Relaxed structures from a DFT study of W at the Σ11 (113)[1-10] symmetric tilt grain boundary in bcc Mo

They can include metastable forms and reference structures, such as a clean host or a free molecule. Learned potentials proposed many of the starting structures, and made any amorphous part.

A periodic cell (Mo167W), relaxed in r2SCAN with the first 24 atoms held:
168
Lattice="6.6838 7.3892 0 -6.6838 7.3892 0 0 0 27.1508" pbc="T T T"
Mo -1.114 4.393 0.204
Mo 3.342 4.393 0.204
Mo -5.57 7.175 0.159
Mo -1.114 7.175 0.159
Mo 3.342 7.175 0.159
Mo 1.114 11.782 0.204
Mo -1.114 1.754 0.411
Mo -3.342 9.143 0.411
Mo 1.114 9.143 0.411
Mo -3.342 6.43 1.465
Mo 1.114 6.43 1.465
Mo 5.57 6.43 1.465
Mo -3.342 3.718 1.669
Mo 1.114 3.717 1.669
Mo -1.114 11.107 1.669
Mo -5.57 8.432 25.178
Mo -1.114 8.432 25.178
Mo 3.342 8.432 25.178
Mo 1.114 3.627 25.896
Mo -1.114 11.016 25.896
Mo 3.342 11.016 25.896
Mo -3.342 6.364 26.037
Mo 1.114 6.364 26.037
Mo 5.57 6.364 26.037
Mo -5.569 8.523 2.286
Mo -1.113 8.523 2.286
Mo 3.343 8.523 2.286
Mo -1.114 5.726 2.753
Mo 3.341 5.726 2.753
Mo 1.114 13.115 2.753
Mo -1.114 3.085 3.089
Mo -3.342 10.474 3.089
Mo 1.114 10.474 3.089
Mo -3.34 7.805 3.658
Mo 1.115 7.804 3.658
Mo 5.571 7.804 3.658
Mo -3.342 5.061 4.15
Mo 1.114 5.061 4.15
Mo -1.114 12.45 4.15
Mo 1.117 2.422 4.574
Mo -1.111 9.812 4.574
Mo 3.345 9.812 4.574
Mo -5.568 7.107 5.077
Mo -1.112 7.107 5.077
Mo 3.344 7.107 5.077
Mo -1.112 4.423 5.553
Mo 3.344 4.423 5.553
Mo 1.116 11.813 5.553
Mo -1.111 1.758 5.999
Mo -3.339 9.147 5.999
Mo 1.116 9.147 5.999
Mo -3.338 6.453 6.487
Mo 1.118 6.453 6.487
Mo 5.574 6.453 6.487
Mo -3.338 3.762 6.973
Mo 1.117 3.762 6.973
Mo -1.11 11.151 6.972
Mo -5.566 8.468 7.449
Mo -1.11 8.468 7.449
Mo 3.346 8.468 7.449
Mo -1.11 5.767 7.937
Mo 3.346 5.768 7.937
Mo 1.118 13.157 7.937
Mo -1.108 3.102 8.393
Mo -3.336 10.492 8.392
Mo 1.12 10.492 8.392
Mo -3.337 7.817 8.85
Mo 1.119 7.817 8.85
Mo 5.575 7.817 8.85
Mo -3.337 5.099 9.362
Mo 1.118 5.099 9.362
Mo -1.109 12.488 9.362
Mo 1.12 2.474 9.807
Mo -1.108 9.865 9.806
Mo 3.348 9.864 9.807
Mo -5.564 7.107 10.254
Mo -1.108 7.107 10.253
Mo 3.347 7.107 10.253
Mo -1.107 4.439 10.896
Mo 3.348 4.44 10.894
Mo 1.121 11.829 10.894
Mo -1.107 1.794 11.19
Mo -3.336 9.184 11.188
Mo 1.121 9.184 11.188
Mo -3.335 6.373 11.601
Mo 1.12 6.373 11.601
Mo 5.576 6.374 11.602
Mo -3.335 3.794 12.322
Mo 1.12 3.794 12.322
Mo -1.108 11.184 12.323
Mo -5.563 8.443 12.459
Mo -1.107 8.446 12.453
Mo 3.349 8.442 12.458
Mo -3.332 7.64 13.73
Mo 1.121 7.64 13.729
Mo 5.578 7.637 13.732
Mo -1.108 3.028 13.778
Mo -3.337 10.419 13.777
Mo 1.121 10.419 13.777
Mo -1.108 5.664 13.985
Mo 3.349 5.668 13.994
Mo 1.118 13.057 13.994
Mo -5.561 8.379 15.039
Mo -1.105 8.382 15.032
Mo 3.35 8.379 15.039
Mo -3.336 3.699 15.242
Mo 1.121 3.699 15.242
Mo -1.107 11.091 15.243
Mo -3.335 6.287 15.856
Mo 1.119 6.287 15.856
Mo 5.576 6.286 15.859
Mo -1.107 1.692 16.328
Mo -3.334 9.082 16.329
Mo 1.119 9.082 16.329
Mo -1.108 4.334 16.667
Mo 3.348 4.335 16.665
Mo 1.12 11.724 16.665
Mo -5.564 7.006 17.233
W -1.108 7.005 17.238
Mo 3.348 7.006 17.233
Mo 1.12 2.36 17.725
Mo -1.107 9.748 17.726
Mo 3.349 9.749 17.725
Mo -3.337 4.999 18.149
Mo 1.117 4.999 18.149
Mo -1.11 12.389 18.15
Mo -3.338 7.703 18.654
Mo 1.12 7.703 18.654
Mo 5.575 7.703 18.652
Mo -1.109 2.997 19.128
Mo -3.338 10.389 19.129
Mo 1.12 10.389 19.129
Mo -1.11 5.662 19.579
Mo 3.346 5.664 19.575
Mo 1.118 13.053 19.575
Mo -5.567 8.358 20.063
Mo -1.11 8.358 20.062
Mo 3.347 8.358 20.064
Mo 1.118 3.659 20.549
Mo -1.11 11.049 20.549
Mo 3.345 11.049 20.549
Mo -3.34 6.342 21.026
Mo 1.118 6.342 21.026
Mo 5.573 6.341 21.025
Mo -1.11 1.654 21.514
Mo -3.338 9.043 21.513
Mo 1.117 9.043 21.513
Mo -1.112 4.318 21.97
Mo 3.344 4.319 21.969
Mo 1.116 11.708 21.968
Mo -5.567 6.993 22.426
Mo -1.112 6.993 22.426
Mo 3.344 6.993 22.426
Mo 1.117 2.322 22.939
Mo -1.112 9.711 22.939
Mo 3.344 9.711 22.939
Mo -3.341 4.947 23.384
Mo 1.114 4.947 23.384
Mo -1.114 12.336 23.384
Mo -3.341 7.702 23.831
Mo 1.115 7.702 23.831
Mo 5.571 7.702 23.831
Mo -1.114 2.981 24.472
Mo -3.342 10.37 24.471
Mo 1.114 10.37 24.471
Mo -1.113 5.626 24.767
Mo 3.343 5.626 24.766
Mo 1.115 13.015 24.766

A periodic cell (Mo167W), relaxed in r2SCAN with the first 24 atoms held:
168
Lattice="6.6838 7.3892 0 -6.6838 7.3892 0 0 0 27.1508" pbc="T T T"
Mo -1.114 4.393 0.204
Mo 3.342 4.393 0.204
Mo -5.57 7.175 0.159
Mo -1.114 7.175 0.159
Mo 3.342 7.175 0.159
Mo 1.114 11.782 0.204
Mo -1.114 1.754 0.411
Mo -3.342 9.143 0.411
Mo 1.114 9.143 0.411
Mo -3.342 6.43 1.465
Mo 1.114 6.43 1.465
Mo 5.57 6.43 1.465
Mo -3.342 3.718 1.669
Mo 1.114 3.717 1.669
Mo -1.114 11.107 1.669
Mo -5.57 8.432 25.178
Mo -1.114 8.432 25.178
Mo 3.342 8.432 25.178
Mo 1.114 3.627 25.896
Mo -1.114 11.016 25.896
Mo 3.342 11.016 25.896
Mo -3.342 6.364 26.037
Mo 1.114 6.364 26.037
Mo 5.57 6.364 26.037
Mo -5.57 8.521 2.287
Mo -1.114 8.521 2.287
Mo 3.342 8.521 2.287
Mo -1.115 5.723 2.753
Mo 3.341 5.723 2.753
Mo 1.113 13.112 2.753
Mo -1.115 3.081 3.089
Mo -3.343 10.471 3.089
Mo 1.113 10.47 3.089
Mo -3.342 7.8 3.659
Mo 1.114 7.8 3.659
Mo 5.57 7.8 3.659
Mo -3.343 5.055 4.149
Mo 1.113 5.056 4.149
Mo -1.115 12.445 4.149
Mo 1.115 2.417 4.575
Mo -1.113 9.806 4.575
Mo 3.343 9.806 4.575
Mo -5.57 7.101 5.077
Mo -1.114 7.101 5.077
Mo 3.342 7.101 5.077
Mo -1.113 4.416 5.553
Mo 3.342 4.416 5.554
Mo 1.113 11.805 5.553
Mo -1.114 1.75 6
Mo -3.342 9.14 6
Mo 1.114 9.139 6
Mo -3.34 6.444 6.486
Mo 1.115 6.445 6.487
Mo 5.571 6.445 6.487
Mo -3.341 3.754 6.972
Mo 1.115 3.753 6.973
Mo -1.113 11.143 6.973
Mo -5.569 8.459 7.448
Mo -1.112 8.459 7.448
Mo 3.343 8.458 7.449
Mo -1.113 5.758 7.937
Mo 3.343 5.758 7.937
Mo 1.115 13.147 7.937
Mo -1.113 3.093 8.393
Mo -3.339 10.481 8.396
Mo 1.118 10.482 8.393
Mo -3.34 7.805 8.848
Mo 1.116 7.806 8.851
Mo 5.571 7.806 8.851
Mo -3.341 5.087 9.363
Mo 1.114 5.09 9.362
Mo -1.111 12.479 9.362
Mo 1.116 2.463 9.807
Mo -1.111 9.852 9.807
Mo 3.344 9.853 9.807
Mo -5.567 7.097 10.255
Mo -1.113 7.097 10.255
Mo 3.344 7.097 10.254
Mo -1.111 4.427 10.895
Mo 3.345 4.431 10.891
Mo 1.117 11.817 10.895
Mo -1.113 1.782 11.19
W -3.339 9.169 11.194
Mo 1.119 9.171 11.191
Mo -3.339 6.363 11.603
Mo 1.117 6.36 11.603
Mo 5.572 6.36 11.604
Mo -3.339 3.782 12.323
Mo 1.118 3.779 12.321
Mo -1.113 11.168 12.321
Mo -5.576 8.428 12.463
Mo -1.102 8.427 12.463
Mo 3.345 8.432 12.46
Mo -3.338 7.629 13.732
Mo 1.121 7.624 13.735
Mo 5.572 7.624 13.735
Mo -1.112 3.017 13.779
Mo -3.34 10.404 13.776
Mo 1.116 10.406 13.779
Mo -1.11 5.655 13.986
Mo 3.344 5.655 13.982
Mo 1.114 13.044 13.988
Mo -5.564 8.369 15.044
Mo -1.11 8.369 15.044
Mo 3.346 8.37 15.041
Mo -3.339 3.691 15.242
Mo 1.116 3.69 15.243
Mo -1.11 11.079 15.243
Mo -3.339 6.276 15.859
Mo 1.117 6.275 15.862
Mo 5.572 6.275 15.862
Mo -1.111 1.684 16.33
Mo -3.339 9.073 16.332
Mo 1.117 9.074 16.33
Mo -1.111 4.326 16.665
Mo 3.345 4.325 16.663
Mo 1.117 11.715 16.665
Mo -5.567 6.996 17.235
Mo -1.111 6.997 17.235
Mo 3.345 6.997 17.234
Mo 1.117 2.352 17.726
Mo -1.11 9.741 17.726
Mo 3.345 9.741 17.726
Mo -3.341 4.99 18.15
Mo 1.115 4.99 18.15
Mo -1.113 12.379 18.15
Mo -3.34 7.695 18.653
Mo 1.116 7.695 18.653
Mo 5.572 7.695 18.653
Mo -1.112 2.99 19.129
Mo -3.34 10.38 19.129
Mo 1.116 10.38 19.129
Mo -1.112 5.656 19.576
Mo 3.344 5.656 19.575
Mo 1.115 13.045 19.576
Mo -5.569 8.351 20.063
Mo -1.113 8.351 20.064
Mo 3.343 8.351 20.063
Mo 1.116 3.653 20.549
Mo -1.112 11.042 20.549
Mo 3.344 11.043 20.549
Mo -3.341 6.336 21.025
Mo 1.115 6.336 21.025
Mo 5.571 6.336 21.025
Mo -1.112 1.648 21.513
Mo -3.34 9.038 21.514
Mo 1.116 9.038 21.513
Mo -1.114 4.314 21.969
Mo 3.342 4.314 21.969
Mo 1.114 11.704 21.969
Mo -5.569 6.989 22.426
Mo -1.113 6.989 22.426
Mo 3.343 6.989 22.426
Mo 1.115 2.318 22.939
Mo -1.113 9.708 22.939
Mo 3.343 9.707 22.939
Mo -3.343 4.943 23.384
Mo 1.113 4.944 23.384
Mo -1.115 12.333 23.385
Mo -3.342 7.699 23.831
Mo 1.114 7.699 23.831
Mo 5.57 7.699 23.831
Mo -1.114 2.979 24.471
Mo -3.342 10.368 24.471
Mo 1.114 10.368 24.471
Mo -1.113 5.625 24.766
Mo 3.343 5.625 24.766
Mo 1.115 13.014 24.766

A periodic cell (Mo167W), relaxed in r2SCAN with the first 24 atoms held:
168
Lattice="6.6838 7.3892 0 -6.6838 7.3892 0 0 0 27.1508" pbc="T T T"
Mo -1.114 4.393 0.204
Mo 3.342 4.393 0.204
Mo -5.57 7.175 0.159
Mo -1.114 7.175 0.159
Mo 3.342 7.175 0.159
Mo 1.114 11.782 0.204
Mo -1.114 1.754 0.411
Mo -3.342 9.143 0.411
Mo 1.114 9.143 0.411
Mo -3.342 6.43 1.465
Mo 1.114 6.43 1.465
Mo 5.57 6.43 1.465
Mo -3.342 3.718 1.669
Mo 1.114 3.717 1.669
Mo -1.114 11.107 1.669
Mo -5.57 8.432 25.178
Mo -1.114 8.432 25.178
Mo 3.342 8.432 25.178
Mo 1.114 3.627 25.896
Mo -1.114 11.016 25.896
Mo 3.342 11.016 25.896
Mo -3.342 6.364 26.037
Mo 1.114 6.364 26.037
Mo 5.57 6.364 26.037
Mo -5.57 8.521 2.286
Mo -1.114 8.522 2.286
Mo 3.342 8.522 2.286
Mo -1.115 5.723 2.753
Mo 3.341 5.723 2.753
Mo 1.113 13.112 2.753
Mo -1.115 3.081 3.089
Mo -3.343 10.471 3.089
Mo 1.113 10.471 3.089
Mo -3.342 7.8 3.659
Mo 1.114 7.801 3.659
Mo 5.57 7.8 3.658
Mo -3.343 5.056 4.149
Mo 1.113 5.056 4.149
Mo -1.115 12.445 4.149
Mo 1.115 2.417 4.574
Mo -1.113 9.806 4.574
Mo 3.342 9.806 4.574
Mo -5.57 7.101 5.076
Mo -1.114 7.101 5.077
Mo 3.342 7.101 5.077
Mo -1.114 4.416 5.552
Mo 3.342 4.416 5.552
Mo 1.114 11.806 5.552
Mo -1.114 1.75 5.999
Mo -3.342 9.14 5.999
Mo 1.114 9.139 5.999
Mo -3.34 6.445 6.486
Mo 1.115 6.445 6.486
Mo 5.571 6.445 6.486
Mo -3.341 3.753 6.972
Mo 1.114 3.753 6.972
Mo -1.113 11.142 6.972
Mo -5.569 8.46 7.447
Mo -1.113 8.459 7.448
Mo 3.342 8.459 7.449
Mo -1.113 5.758 7.936
Mo 3.342 5.758 7.936
Mo 1.115 13.148 7.935
Mo -1.112 3.093 8.392
Mo -3.34 10.482 8.392
Mo 1.116 10.483 8.393
Mo -3.34 7.807 8.848
Mo 1.115 7.807 8.849
Mo 5.57 7.807 8.848
Mo -3.341 5.088 9.361
Mo 1.115 5.088 9.362
Mo -1.114 12.478 9.361
Mo 1.116 2.464 9.806
Mo -1.111 9.854 9.807
Mo 3.344 9.854 9.807
Mo -5.568 7.095 10.248
Mo -1.111 7.096 10.253
Mo 3.343 7.096 10.253
Mo -1.11 4.426 10.895
Mo 3.344 4.427 10.895
Mo 1.117 11.818 10.895
Mo -1.114 1.783 11.188
Mo -3.337 9.173 11.188
Mo 1.116 9.173 11.19
Mo -3.337 6.36 11.596
Mo 1.116 6.361 11.601
Mo 5.569 6.361 11.597
Mo -3.34 3.784 12.325
Mo 1.116 3.781 12.322
Mo -1.112 11.173 12.325
Mo -5.568 8.423 12.449
Mo -1.108 8.433 12.458
Mo 3.34 8.434 12.458
Mo -3.33 7.624 13.726
Mo 1.118 7.625 13.732
Mo 5.566 7.625 13.728
Mo -1.108 3.011 13.779
Mo -3.345 10.4 13.779
Mo 1.115 10.408 13.782
Mo -1.109 5.65 13.987
Mo 3.34 5.65 13.989
Mo 1.115 13.055 14.039
W -5.566 8.366 15.041
Mo -1.109 8.367 15.04
Mo 3.345 8.367 15.04
Mo 1.116 3.687 15.244
Mo -1.114 11.076 15.245
Mo 3.347 11.076 15.245
Mo -3.34 6.276 15.858
Mo 1.116 6.275 15.861
Mo 5.573 6.276 15.858
Mo -1.112 1.681 16.333
Mo -3.338 9.07 16.333
Mo 1.117 9.072 16.329
Mo -1.112 4.325 16.666
Mo 3.345 4.325 16.666
Mo 1.117 11.709 16.668
Mo -5.568 6.99 17.242
Mo -1.111 6.995 17.235
Mo 3.344 6.995 17.234
Mo 1.117 2.347 17.726
Mo -1.11 9.738 17.727
Mo 3.344 9.738 17.727
Mo -3.34 4.987 18.151
Mo 1.115 4.988 18.151
Mo -1.114 12.376 18.151
Mo -3.339 7.691 18.655
Mo 1.116 7.691 18.653
Mo 5.571 7.691 18.655
Mo -1.112 2.988 19.13
Mo -3.34 10.378 19.13
Mo 1.116 10.377 19.131
Mo -1.112 5.654 19.576
Mo 3.343 5.654 19.576
Mo 1.115 13.041 19.578
Mo -5.569 8.349 20.066
Mo -1.113 8.349 20.064
Mo 3.343 8.349 20.064
Mo 1.115 3.651 20.549
Mo -1.114 11.04 20.55
Mo 3.344 11.041 20.549
Mo -3.341 6.334 21.026
Mo 1.114 6.334 21.026
Mo 5.57 6.334 21.026
Mo -1.112 1.647 21.514
Mo -3.34 9.036 21.514
Mo 1.116 9.036 21.513
Mo -1.114 4.313 21.97
Mo 3.342 4.313 21.97
Mo 1.114 11.702 21.971
Mo -5.569 6.988 22.427
Mo -1.113 6.988 22.427
Mo 3.343 6.987 22.427
Mo 1.115 2.317 22.939
Mo -1.113 9.706 22.939
Mo 3.343 9.706 22.939
Mo -3.343 4.942 23.385
Mo 1.113 4.942 23.385
Mo -1.115 12.332 23.385
Mo -3.342 7.699 23.831
Mo 1.114 7.699 23.831
Mo 5.57 7.699 23.831
Mo -1.115 2.978 24.471
Mo -3.342 10.367 24.471
Mo 1.113 10.367 24.471
Mo -1.113 5.624 24.767
Mo 3.343 5.624 24.767
Mo 1.115 13.013 24.767

A periodic cell (Mo167W), relaxed in r2SCAN with the first 24 atoms held:
168
Lattice="6.6838 7.3892 0 -6.6838 7.3892 0 0 0 27.1508" pbc="T T T"
Mo -1.114 4.393 0.204
Mo 3.342 4.393 0.204
Mo -5.57 7.175 0.159
Mo -1.114 7.175 0.159
Mo 3.342 7.175 0.159
Mo 1.114 11.782 0.204
Mo -1.114 1.754 0.411
Mo -3.342 9.143 0.411
Mo 1.114 9.143 0.411
Mo -3.342 6.43 1.465
Mo 1.114 6.43 1.465
Mo 5.57 6.43 1.465
Mo -3.342 3.718 1.669
Mo 1.114 3.717 1.669
Mo -1.114 11.107 1.669
Mo -5.57 8.432 25.178
Mo -1.114 8.432 25.178
Mo 3.342 8.432 25.178
Mo 1.114 3.627 25.896
Mo -1.114 11.016 25.896
Mo 3.342 11.016 25.896
Mo -3.342 6.364 26.037
Mo 1.114 6.364 26.037
Mo 5.57 6.364 26.037
Mo -5.57 8.521 2.287
Mo -1.114 8.521 2.287
Mo 3.342 8.521 2.286
Mo -1.115 5.723 2.753
Mo 3.341 5.722 2.753
Mo 1.113 13.112 2.753
Mo -1.115 3.08 3.089
Mo -3.343 10.47 3.089
Mo 1.113 10.47 3.089
Mo -3.342 7.799 3.659
Mo 1.114 7.799 3.659
Mo 5.57 7.799 3.659
Mo -3.343 5.054 4.149
Mo 1.113 5.054 4.149
Mo -1.115 12.444 4.149
Mo 1.115 2.415 4.575
Mo -1.113 9.805 4.575
Mo 3.342 9.805 4.575
Mo -5.57 7.1 5.077
Mo -1.114 7.1 5.076
Mo 3.342 7.1 5.077
Mo -1.114 4.413 5.55
Mo 3.342 4.415 5.553
Mo 1.114 11.804 5.553
Mo -1.114 1.748 6
Mo -3.342 9.138 6
Mo 1.114 9.138 6
Mo -3.342 6.443 6.485
Mo 1.116 6.443 6.485
Mo 5.571 6.442 6.487
Mo -3.342 3.751 6.973
Mo 1.115 3.751 6.972
Mo -1.113 11.141 6.973
Mo -5.571 8.457 7.449
Mo -1.113 8.457 7.449
Mo 3.344 8.457 7.449
Mo -1.113 5.754 7.931
Mo 3.343 5.756 7.938
Mo 1.115 13.146 7.938
Mo -1.112 3.089 8.393
Mo -3.341 10.481 8.393
Mo 1.117 10.481 8.393
Mo -3.342 7.804 8.848
Mo 1.117 7.804 8.848
Mo 5.571 7.804 8.852
Mo -3.34 5.086 9.363
Mo 1.114 5.087 9.363
Mo -1.113 12.476 9.363
Mo 1.116 2.461 9.808
Mo -1.112 9.848 9.807
Mo 3.344 9.85 9.808
W -1.112 7.093 10.249
Mo -5.568 7.093 10.256
Mo 3.344 7.093 10.256
Mo -1.111 4.426 10.89
Mo 3.346 4.424 10.894
Mo 1.116 11.813 10.894
Mo -1.111 1.779 11.191
Mo -3.338 9.168 11.191
Mo 1.115 9.168 11.191
Mo -3.34 6.361 11.608
Mo 1.116 6.361 11.608
Mo 5.572 6.359 11.605
Mo -3.34 3.78 12.322
Mo 1.117 3.78 12.322
Mo -1.112 11.17 12.322
Mo -5.568 8.43 12.461
Mo -1.111 8.427 12.466
Mo 3.345 8.43 12.461
Mo -3.338 7.629 13.738
Mo 1.118 7.629 13.738
Mo 5.574 7.624 13.735
Mo -1.113 3.016 13.779
Mo -3.341 10.405 13.779
Mo 1.116 10.405 13.779
Mo -1.112 5.654 14.001
Mo 3.343 5.652 13.982
Mo 1.115 13.041 13.982
Mo -5.566 8.368 15.042
Mo -1.11 8.37 15.047
Mo 3.346 8.368 15.042
Mo 1.117 3.688 15.243
Mo -1.111 11.079 15.242
Mo 3.344 11.078 15.243
Mo -3.34 6.274 15.862
Mo 1.117 6.275 15.862
Mo 5.572 6.274 15.862
Mo -1.111 1.684 16.329
Mo -3.34 9.074 16.332
Mo 1.117 9.074 16.332
Mo -1.111 4.325 16.664
Mo 3.345 4.325 16.665
Mo 1.116 11.715 16.665
Mo -5.568 6.996 17.235
Mo -1.112 6.996 17.236
Mo 3.344 6.996 17.235
Mo 1.117 2.35 17.726
Mo -1.111 9.74 17.727
Mo 3.345 9.739 17.726
Mo -3.341 4.989 18.15
Mo 1.115 4.989 18.15
Mo -1.113 12.379 18.151
Mo -3.34 7.694 18.654
Mo 1.116 7.694 18.654
Mo 5.571 7.694 18.653
Mo -1.112 2.99 19.129
Mo -3.34 10.379 19.13
Mo 1.116 10.379 19.13
Mo -1.113 5.655 19.576
Mo 3.343 5.655 19.576
Mo 1.115 13.045 19.576
Mo -5.569 8.35 20.063
Mo -1.113 8.35 20.064
Mo 3.343 8.35 20.064
Mo 1.115 3.652 20.549
Mo -1.113 11.042 20.55
Mo 3.343 11.042 20.549
Mo -3.341 6.335 21.026
Mo 1.114 6.335 21.026
Mo 5.57 6.336 21.026
Mo -1.112 1.648 21.513
Mo -3.34 9.037 21.514
Mo 1.115 9.037 21.514
Mo -1.114 4.314 21.969
Mo 3.342 4.314 21.969
Mo 1.114 11.703 21.969
Mo -5.569 6.988 22.426
Mo -1.113 6.988 22.427
Mo 3.343 6.988 22.426
Mo 1.115 2.318 22.939
Mo -1.113 9.707 22.939
Mo 3.343 9.707 22.939
Mo -3.343 4.943 23.385
Mo 1.113 4.943 23.385
Mo -1.115 12.332 23.385
Mo -3.342 7.699 23.831
Mo 1.114 7.699 23.831
Mo 5.57 7.699 23.831
Mo -1.114 2.978 24.471
Mo -3.342 10.368 24.471
Mo 1.113 10.367 24.471
Mo -1.113 5.624 24.766
Mo 3.343 5.624 24.767
Mo 1.115 13.014 24.767

A periodic cell (Mo167W), relaxed in r2SCAN with the first 24 atoms held:
168
Lattice="6.6838 7.3892 0 -6.6838 7.3892 0 0 0 27.1508" pbc="T T T"
Mo -1.114 4.393 0.204
Mo 3.342 4.393 0.204
Mo -5.57 7.175 0.159
Mo -1.114 7.175 0.159
Mo 3.342 7.175 0.159
Mo 1.114 11.782 0.204
Mo -1.114 1.754 0.411
Mo -3.342 9.143 0.411
Mo 1.114 9.143 0.411
Mo -3.342 6.43 1.465
Mo 1.114 6.43 1.465
Mo 5.57 6.43 1.465
Mo -3.342 3.718 1.669
Mo 1.114 3.717 1.669
Mo -1.114 11.107 1.669
Mo -5.57 8.432 25.178
Mo -1.114 8.432 25.178
Mo 3.342 8.432 25.178
Mo 1.114 3.627 25.896
Mo -1.114 11.016 25.896
Mo 3.342 11.016 25.896
Mo -3.342 6.364 26.037
Mo 1.114 6.364 26.037
Mo 5.57 6.364 26.037
Mo -5.57 8.521 2.286
Mo -1.114 8.521 2.287
Mo 3.342 8.521 2.287
Mo -1.115 5.723 2.753
Mo 3.341 5.723 2.753
Mo 1.113 13.112 2.753
Mo -1.115 3.081 3.089
Mo -3.343 10.47 3.089
Mo 1.113 10.47 3.089
Mo -3.342 7.8 3.659
Mo 1.114 7.8 3.659
Mo 5.57 7.8 3.659
Mo -3.343 5.055 4.149
Mo 1.113 5.055 4.149
Mo -1.115 12.444 4.149
Mo 1.115 2.417 4.574
Mo -1.113 9.806 4.574
Mo 3.343 9.806 4.574
Mo -5.57 7.1 5.076
Mo -1.114 7.1 5.077
Mo 3.342 7.1 5.077
Mo -1.114 4.416 5.552
Mo 3.342 4.415 5.552
Mo 1.114 11.805 5.552
Mo -1.114 1.75 5.999
Mo -3.342 9.139 5.999
Mo 1.114 9.138 6
Mo -3.34 6.443 6.486
Mo 1.115 6.444 6.487
Mo 5.571 6.443 6.486
Mo -3.34 3.752 6.973
Mo 1.115 3.753 6.973
Mo -1.114 11.142 6.973
Mo -5.569 8.459 7.446
Mo -1.113 8.458 7.449
Mo 3.343 8.458 7.449
Mo -1.113 5.757 7.937
Mo 3.343 5.757 7.937
Mo 1.115 13.144 7.934
Mo -1.112 3.092 8.392
Mo -3.34 10.481 8.392
Mo 1.116 10.48 8.392
Mo -3.339 7.805 8.847
Mo 5.57 7.805 8.847
Mo 1.115 7.804 8.851
Mo -3.34 5.086 9.362
Mo 1.115 5.088 9.363
Mo -1.113 12.476 9.362
Mo 1.116 2.461 9.807
Mo -1.111 9.851 9.807
Mo 3.343 9.851 9.807
Mo -5.568 7.091 10.244
Mo -1.113 7.095 10.255
Mo 3.344 7.095 10.255
Mo -1.113 4.429 10.893
Mo 3.347 4.429 10.894
Mo 1.117 11.812 10.893
Mo -1.113 1.782 11.187
Mo -3.338 9.171 11.187
Mo 1.117 9.171 11.191
Mo -3.345 6.363 11.605
Mo 1.116 6.362 11.603
Mo 5.579 6.364 11.605
Mo -3.339 3.782 12.321
Mo 1.117 3.779 12.32
Mo -1.112 11.171 12.321
W -5.567 8.434 12.458
Mo -1.111 8.43 12.461
Mo 3.344 8.429 12.461
Mo -3.333 7.623 13.738
Mo 1.118 7.626 13.734
Mo 5.569 7.623 13.738
Mo -1.108 3.014 13.778
Mo -3.344 10.403 13.778
Mo 1.116 10.406 13.777
Mo -1.108 5.65 13.988
Mo 3.339 5.651 13.989
Mo 1.115 13.045 13.973
Mo -1.107 8.369 15.042
Mo 3.344 8.369 15.042
Mo -5.566 8.365 15.05
Mo -3.339 3.69 15.241
Mo 1.117 3.689 15.244
Mo -1.111 11.079 15.241
Mo -3.339 6.274 15.867
Mo 1.116 6.275 15.861
Mo 5.572 6.274 15.866
Mo -1.113 1.685 16.331
Mo -3.337 9.074 16.331
Mo 1.117 9.074 16.329
Mo -1.111 4.325 16.665
Mo 3.345 4.325 16.665
Mo 1.117 11.715 16.663
Mo -5.567 6.995 17.238
Mo -1.111 6.996 17.235
Mo 3.344 6.996 17.235
Mo 1.117 2.351 17.728
Mo -1.111 9.741 17.726
Mo 3.345 9.741 17.726
Mo -3.341 4.989 18.151
Mo 1.115 4.989 18.151
Mo -1.113 12.379 18.151
Mo -3.34 7.695 18.655
Mo 1.116 7.695 18.654
Mo 5.571 7.695 18.655
Mo -1.112 2.99 19.13
Mo -3.339 10.379 19.13
Mo 1.116 10.379 19.129
Mo -1.112 5.655 19.576
Mo 3.343 5.655 19.576
Mo 1.115 13.045 19.577
Mo -5.569 8.351 20.064
Mo -1.113 8.351 20.063
Mo 3.343 8.351 20.064
Mo -1.113 11.042 20.55
Mo 3.343 11.042 20.55
Mo 1.115 3.653 20.55
Mo -3.341 6.336 21.026
Mo 1.115 6.336 21.026
Mo 5.57 6.336 21.026
Mo -1.112 1.648 21.514
Mo -3.34 9.037 21.514
Mo 1.116 9.037 21.514
Mo -1.114 4.314 21.97
Mo 3.342 4.314 21.97
Mo 1.114 11.703 21.969
Mo -5.569 6.988 22.427
Mo -1.113 6.988 22.427
Mo 3.343 6.988 22.427
Mo 1.115 2.318 22.939
Mo -1.113 9.707 22.939
Mo 3.343 9.707 22.939
Mo -3.343 4.943 23.385
Mo 1.113 4.943 23.385
Mo -1.115 12.332 23.385
Mo -3.342 7.699 23.831
Mo 1.114 7.699 23.831
Mo 5.57 7.699 23.831
Mo -1.115 2.978 24.471
Mo -3.342 10.368 24.471
Mo 1.114 10.367 24.471
Mo -1.113 5.625 24.767
Mo 3.343 5.625 24.767
Mo 1.115 13.014 24.767
